Relaxed structures: Fm-3m LiCl(100) on Cm AlGa3N4(010) [wurtzite (11-20)]

9 cells of LiCl(100) on 2 of AlGa3N4(010), with [01-1] along [101]; the film is strained by +1.6% and −4.7% in the plane and +1.2% along its normal. The learned potential PET-MAD placed the film on the substrate, for up to three pairs of terminations. DFT then relaxed up to 6 Å on each side of the interface, with the rest of the substrate held and the rest of the film rigid, and the same atoms of each slab alone.

The interface (24 Al, 72 Cl, 72 Ga, 72 Li and 96 N atoms), relaxed in r2SCAN+rVV10:
336
Lattice="0.0009 10.2742 0 -10.9508 0 0 0 0 51.84" pbc="T T F"
N -10.074 0.645 6.549
N -4.598 0.645 6.549
N -10.047 5.853 6.591
N -4.572 5.853 6.591
N -8.239 8.364 6.604
N -2.763 8.364 6.604
N -8.195 3.216 6.657
N -2.72 3.216 6.657
Ga -9.868 2.449 6.813
Ga -4.393 2.449 6.813
Ga -8.413 5.029 6.798
Ga -2.938 5.029 6.798
Al -9.858 7.612 6.832
Al -4.383 7.612 6.832
Ga -8.393 10.172 6.801
Ga -2.918 10.172 6.801
Ga -5.501 0.002 8.117
Ga -0.025 0.002 8.117
Al -7.286 2.589 8.149
Al -1.81 2.589 8.149
Ga -5.489 5.155 8.118
Ga -0.014 5.155 8.118
Ga -7.281 7.72 8.128
Ga -1.806 7.72 8.128
N -7.305 0.691 8.157
N -1.829 0.691 8.157
N -5.515 3.203 8.167
N -0.04 3.203 8.167
N -7.301 5.781 8.159
N -1.826 5.781 8.159
N -10.914 8.324 8.182
N -5.439 8.324 8.182
N -10.051 0.633 9.738
N -4.576 0.633 9.738
N -10.042 5.814 9.743
N -4.567 5.814 9.743
Ga -8.213 0.014 9.774
Ga -2.738 0.014 9.774
Ga -10.031 2.582 9.775
Ga -4.556 2.582 9.775
N -8.167 3.173 9.756
N -2.692 3.173 9.756
Ga -8.22 5.136 9.768
Ga -2.744 5.136 9.768
Al -10.029 7.716 9.774
Al -4.553 7.716 9.774
N -8.237 8.336 9.75
N -2.762 8.336 9.75
N -7.292 0.689 11.331
N -1.817 0.689 11.331
Al -7.297 2.587 11.331
Al -1.822 2.587 11.331
N -5.51 3.205 11.331
N -0.035 3.205 11.331
Ga -10.941 5.158 11.331
Ga -5.465 5.158 11.331
N -7.299 5.774 11.331
N -1.823 5.774 11.331
Ga -7.298 7.718 11.331
Ga -1.823 7.718 11.331
N -10.909 8.312 11.331
N -5.434 8.312 11.331
Ga -5.475 10.273 11.331
Ga 0.001 10.273 11.331
Ga -8.204 0.021 12.912
Ga -2.728 0.021 12.912
N -10.037 0.637 12.912
N -4.562 0.637 12.912
Ga -10.037 2.581 12.912
Ga -4.561 2.581 12.912
N -8.172 3.175 12.912
N -2.697 3.175 12.912
Ga -8.213 5.136 12.912
Ga -2.737 5.136 12.912
N -10.03 5.827 12.912
N -4.554 5.827 12.912
Al -10.035 7.724 12.912
Al -4.559 7.724 12.912
N -8.247 8.342 12.912
N -2.772 8.342 12.912
N -7.292 0.689 14.493
N -1.817 0.689 14.493
Al -7.297 2.587 14.493
Al -1.822 2.587 14.493
N -5.51 3.205 14.493
N -0.035 3.205 14.493
Ga -10.941 5.158 14.493
Ga -5.465 5.158 14.493
N -7.299 5.774 14.493
N -1.823 5.774 14.493
Ga -7.298 7.718 14.493
Ga -1.823 7.718 14.493
N -10.909 8.312 14.493
N -5.434 8.312 14.493
Ga -5.475 10.273 14.493
Ga 0.001 10.273 14.493
Ga -8.204 0.021 16.073
Ga -2.728 0.021 16.073
N -10.037 0.637 16.073
N -4.562 0.637 16.073
Ga -10.037 2.581 16.073
Ga -4.561 2.581 16.073
N -8.172 3.175 16.073
N -2.697 3.175 16.073
Ga -8.213 5.136 16.073
Ga -2.737 5.136 16.073
N -10.03 5.827 16.073
N -4.554 5.827 16.073
Al -10.035 7.724 16.073
Al -4.559 7.724 16.073
N -8.247 8.342 16.073
N -2.772 8.342 16.073
N -7.292 0.689 17.654
N -1.817 0.689 17.654
Al -7.297 2.587 17.654
Al -1.822 2.587 17.654
N -5.51 3.205 17.654
N -0.035 3.205 17.654
Ga -10.941 5.158 17.654
Ga -5.465 5.158 17.654
N -7.299 5.774 17.654
N -1.823 5.774 17.654
Ga -7.298 7.718 17.654
Ga -1.823 7.718 17.654
N -10.909 8.312 17.654
N -5.434 8.312 17.654
Ga -5.475 10.273 17.654
Ga 0.001 10.273 17.654
Ga -8.2 0.027 19.24
Ga -2.726 0.02 19.234
N -10.033 0.634 19.232
N -4.557 0.636 19.23
Ga -10.036 2.578 19.234
Ga -4.562 2.581 19.227
N -8.179 3.173 19.23
N -2.702 3.175 19.218
Ga -8.208 5.129 19.241
Ga -2.742 5.131 19.236
N -10.026 5.821 19.234
N -4.559 5.82 19.242
Al -10.032 7.721 19.228
Al -4.557 7.718 19.227
N -8.246 8.346 19.226
N -2.77 8.341 19.232
Ga -5.472 0.001 20.803
N -7.293 0.679 20.823
N -1.812 0.672 20.807
Al -7.3 2.585 20.811
Al -1.823 2.576 20.787
N -5.511 3.199 20.78
N -0.035 3.197 20.805
Ga -5.477 5.141 20.821
Ga -0.002 5.142 20.788
N -7.314 5.768 20.834
N -1.835 5.77 20.823
Ga -7.291 7.711 20.775
Ga -1.815 7.71 20.79
N -10.906 8.303 20.801
N -5.431 8.31 20.796
Ga -10.945 10.266 20.806
N -2.709 3.174 22.34
Ga -8.205 0.038 22.445
Ga -2.71 0.023 22.427
N -10.03 0.631 22.399
N -4.53 0.642 22.395
Ga -10.054 2.564 22.422
Ga -4.569 2.595 22.407
N -8.217 3.166 22.386
Ga -8.231 5.11 22.447
Ga -2.773 5.114 22.422
N -10.043 5.814 22.408
N -4.564 5.829 22.424
Al -10.028 7.72 22.4
Al -4.543 7.715 22.382
N -2.771 8.34 22.403
N -8.258 8.357 22.372
Ga -7.152 7.589 23.695
N -5.565 3.23 23.846
Ga -0.174 5.002 23.751
Ga -1.662 7.595 23.767
Ga -5.591 10.216 23.802
Al -7.21 2.541 23.857
Al -1.799 2.522 23.853
Ga -5.568 5.055 23.904
N -10.922 8.332 23.902
N -5.466 8.348 23.875
Ga -0.102 10.219 23.866
N -7.269 0.705 23.977
N -1.816 0.683 23.968
N -0.067 3.176 23.966
N -7.336 5.79 24.002
N -1.856 5.767 24.001
Cl -3.05 3.061 25.607
Li -4.784 7.995 25.641
Li -2.718 0.794 25.722
Li -10.461 2.724 25.848
Li -10.489 8.324 25.813
Cl -9.88 0.321 25.929
Li -7.585 0.636 25.896
Li -2.425 5.321 25.882
Li -7.595 5.498 25.937
Cl -8.034 3.14 25.966
Cl -4.953 5.785 26.157
Cl -4.886 10.209 26.423
Cl -1.843 7.687 26.66
Cl -8.815 7.22 26.982
Cl -0.513 4.402 27.142
Cl -1.56 0.79 27.643
Li -10.777 6.385 27.848
Li -2.96 9.385 27.821
Li -1.426 3.887 29.529
Cl -3.235 5.734 29.84
Cl -6.923 2.279 29.886
Cl -6.902 5.689 29.908
Cl -10.574 9.102 29.937
Cl -6.895 9.151 29.888
Li -1.336 0.701 29.958
Cl -10.47 2.328 30.013
Cl -3.334 2.317 30.05
Li -8.652 7.474 29.967
Cl -3.361 9.095 30.02
Li -8.767 0.564 30.113
Li -5.139 0.658 30.126
Li -8.686 3.963 30.137
Li -5.06 3.995 30.08
Cl -10.529 5.774 30.054
Li -5.147 7.346 30.126
Li -1.49 7.429 30.232
Cl -8.738 0.586 32.568
Cl -5.087 0.586 32.568
Cl -1.437 0.586 32.568
Li -10.563 2.299 32.568
Li -6.912 2.299 32.568
Li -3.262 2.299 32.568
Cl -8.737 4.011 32.568
Cl -5.087 4.011 32.568
Cl -1.437 4.011 32.568
Li -10.562 5.723 32.568
Li -6.912 5.723 32.568
Li -3.262 5.723 32.568
Cl -8.737 7.436 32.568
Cl -5.087 7.436 32.568
Cl -1.436 7.436 32.568
Li -10.562 9.148 32.568
Li -6.912 9.148 32.568
Li -3.261 9.148 32.568
Li -8.738 0.586 35.138
Li -5.087 0.586 35.138
Li -1.437 0.586 35.138
Cl -10.563 2.299 35.138
Cl -6.912 2.299 35.138
Cl -3.262 2.299 35.138
Li -8.737 4.011 35.138
Li -5.087 4.011 35.138
Li -1.437 4.011 35.138
Cl -10.562 5.723 35.138
Cl -6.912 5.723 35.138
Cl -3.262 5.723 35.138
Li -8.737 7.436 35.138
Li -5.087 7.436 35.138
Li -1.436 7.436 35.138
Cl -10.562 9.148 35.138
Cl -6.912 9.148 35.138
Cl -3.261 9.148 35.138
Cl -8.738 0.586 37.709
Cl -5.087 0.586 37.709
Cl -1.437 0.586 37.709
Li -10.563 2.299 37.709
Li -6.912 2.299 37.709
Li -3.262 2.299 37.709
Cl -8.737 4.011 37.709
Cl -5.087 4.011 37.709
Cl -1.437 4.011 37.709
Li -10.562 5.723 37.709
Li -6.912 5.723 37.709
Li -3.262 5.723 37.709
Cl -8.737 7.436 37.709
Cl -5.087 7.436 37.709
Cl -1.436 7.436 37.709
Li -10.562 9.148 37.709
Li -6.912 9.148 37.709
Li -3.261 9.148 37.709
Li -8.738 0.586 40.28
Li -5.087 0.586 40.28
Li -1.437 0.586 40.28
Cl -10.563 2.299 40.28
Cl -6.912 2.299 40.28
Cl -3.262 2.299 40.28
Li -8.737 4.011 40.28
Li -5.087 4.011 40.28
Li -1.437 4.011 40.28
Cl -10.562 5.723 40.28
Cl -6.912 5.723 40.28
Cl -3.262 5.723 40.28
Li -8.737 7.436 40.28
Li -5.087 7.436 40.28
Li -1.436 7.436 40.28
Cl -10.562 9.148 40.28
Cl -6.912 9.148 40.28
Cl -3.261 9.148 40.28
Cl -8.738 0.584 42.822
Cl -5.088 0.584 42.822
Cl -1.437 0.584 42.822
Cl -8.738 4.009 42.822
Cl -5.087 4.009 42.822
Cl -1.437 4.009 42.822
Cl -8.737 7.434 42.822
Cl -5.087 7.434 42.822
Cl -1.437 7.434 42.822
Li -10.556 2.303 42.889
Li -6.906 2.303 42.889
Li -3.255 2.303 42.889
Li -10.556 5.728 42.889
Li -6.905 5.728 42.889
Li -3.255 5.728 42.889
Li -10.555 9.153 42.889
Li -6.905 9.153 42.889
Li -3.255 9.153 42.889
Li -8.736 0.587 45.268
Li -5.086 0.587 45.268
Li -1.435 0.587 45.268
Li -8.736 4.012 45.268
Li -5.085 4.012 45.268
Li -1.435 4.012 45.268
Li -8.735 7.436 45.268
Li -5.085 7.436 45.268
Li -1.435 7.436 45.268
Cl -10.56 2.296 45.448
Cl -6.91 2.296 45.448
Cl -3.26 2.296 45.448
Cl -10.56 5.72 45.448
Cl -6.91 5.72 45.448
Cl -3.26 5.72 45.448
Cl -10.56 9.145 45.448
Cl -6.91 9.145 45.448
Cl -3.259 9.145 45.448

The strained slab of Fm-3m LiCl(100) alone (72 Cl and 72 Li atoms), relaxed in r2SCAN+rVV10:
144
Lattice="0.0009 10.2742 0 -10.9508 0 0 0 0 32" pbc="T T F"
Cl -8.732 0.505 6.976
Cl -5.082 0.502 6.975
Cl -1.431 0.502 6.978
Cl -8.723 3.932 6.976
Cl -5.074 3.925 6.977
Cl -1.423 3.926 6.978
Cl -5.082 7.349 6.975
Cl -1.433 7.35 6.977
Cl -8.732 7.355 6.976
Li -10.555 2.221 7.169
Li -6.9 2.22 7.167
Li -3.262 2.22 7.169
Li -10.555 5.64 7.168
Li -6.909 5.647 7.166
Li -3.255 5.645 7.169
Li -10.552 9.067 7.168
Li -6.904 9.069 7.169
Li -3.254 9.066 7.168
Li -8.734 0.507 9.517
Li -5.083 0.505 9.527
Li -1.434 0.506 9.512
Li -8.728 3.932 9.524
Li -5.078 3.931 9.524
Li -1.427 3.93 9.522
Li -8.732 7.358 9.527
Li -5.082 7.356 9.525
Li -1.431 7.355 9.521
Cl -10.553 2.216 9.602
Cl -6.904 2.219 9.603
Cl -3.253 2.216 9.603
Cl -10.554 5.644 9.603
Cl -6.904 5.641 9.602
Cl -3.252 5.641 9.603
Cl -10.554 9.067 9.602
Cl -6.905 9.066 9.603
Cl -3.257 9.066 9.603
Cl -8.73 0.506 12.145
Cl -5.08 0.506 12.145
Cl -1.43 0.506 12.145
Li -10.555 2.218 12.145
Li -6.905 2.218 12.145
Li -3.255 2.218 12.145
Cl -8.73 3.931 12.145
Cl -5.08 3.931 12.145
Cl -1.429 3.931 12.145
Li -10.555 5.643 12.145
Li -6.905 5.643 12.145
Li -3.255 5.643 12.145
Cl -8.73 7.356 12.145
Cl -5.08 7.356 12.145
Cl -1.429 7.356 12.145
Li -10.555 9.068 12.145
Li -6.904 9.068 12.145
Li -3.254 9.068 12.145
Li -8.73 0.506 14.716
Li -5.08 0.506 14.716
Li -1.43 0.506 14.716
Cl -10.555 2.218 14.716
Cl -6.905 2.218 14.716
Cl -3.255 2.218 14.716
Li -8.73 3.931 14.716
Li -5.08 3.931 14.716
Li -1.429 3.931 14.716
Cl -10.555 5.643 14.716
Cl -6.905 5.643 14.716
Cl -3.255 5.643 14.716
Li -8.73 7.356 14.716
Li -5.08 7.356 14.716
Li -1.429 7.356 14.716
Cl -10.555 9.068 14.716
Cl -6.904 9.068 14.716
Cl -3.254 9.068 14.716
Cl -8.73 0.506 17.287
Cl -5.08 0.506 17.287
Cl -1.43 0.506 17.287
Li -10.555 2.218 17.287
Li -6.905 2.218 17.287
Li -3.255 2.218 17.287
Cl -8.73 3.931 17.287
Cl -5.08 3.931 17.287
Cl -1.429 3.931 17.287
Li -10.555 5.643 17.287
Li -6.905 5.643 17.287
Li -3.255 5.643 17.287
Cl -8.73 7.356 17.287
Cl -5.08 7.356 17.287
Cl -1.429 7.356 17.287
Li -10.555 9.068 17.287
Li -6.904 9.068 17.287
Li -3.254 9.068 17.287
Li -8.73 0.506 19.858
Li -5.08 0.506 19.858
Li -1.43 0.506 19.858
Cl -10.555 2.218 19.858
Cl -6.905 2.218 19.858
Cl -3.255 2.218 19.858
Li -8.73 3.931 19.858
Li -5.08 3.931 19.858
Li -1.429 3.931 19.858
Cl -10.555 5.643 19.858
Cl -6.905 5.643 19.858
Cl -3.255 5.643 19.858
Li -8.73 7.356 19.858
Li -5.08 7.356 19.858
Li -1.429 7.356 19.858
Cl -10.555 9.068 19.858
Cl -6.904 9.068 19.858
Cl -3.254 9.068 19.858
Cl -8.731 0.504 22.4
Cl -5.08 0.504 22.4
Cl -1.43 0.504 22.4
Cl -8.73 3.929 22.4
Cl -5.08 3.929 22.4
Cl -1.43 3.929 22.4
Cl -8.73 7.354 22.4
Cl -5.08 7.354 22.4
Cl -1.429 7.354 22.4
Li -10.549 2.223 22.467
Li -6.899 2.223 22.467
Li -3.248 2.223 22.467
Li -10.548 5.648 22.467
Li -6.898 5.648 22.467
Li -3.248 5.648 22.467
Li -10.548 9.073 22.467
Li -6.898 9.073 22.467
Li -3.248 9.073 22.467
Li -8.729 0.507 24.846
Li -5.078 0.507 24.846
Li -1.428 0.507 24.846
Li -8.728 3.932 24.846
Li -5.078 3.932 24.846
Li -1.428 3.932 24.846
Li -8.728 7.356 24.846
Li -5.078 7.356 24.846
Li -1.427 7.356 24.846
Cl -10.553 2.215 25.025
Cl -6.903 2.215 25.025
Cl -3.253 2.215 25.025
Cl -10.553 5.64 25.025
Cl -6.903 5.64 25.025
Cl -3.252 5.64 25.025
Cl -10.553 9.065 25.025
Cl -6.902 9.065 25.025
Cl -3.252 9.065 25.025
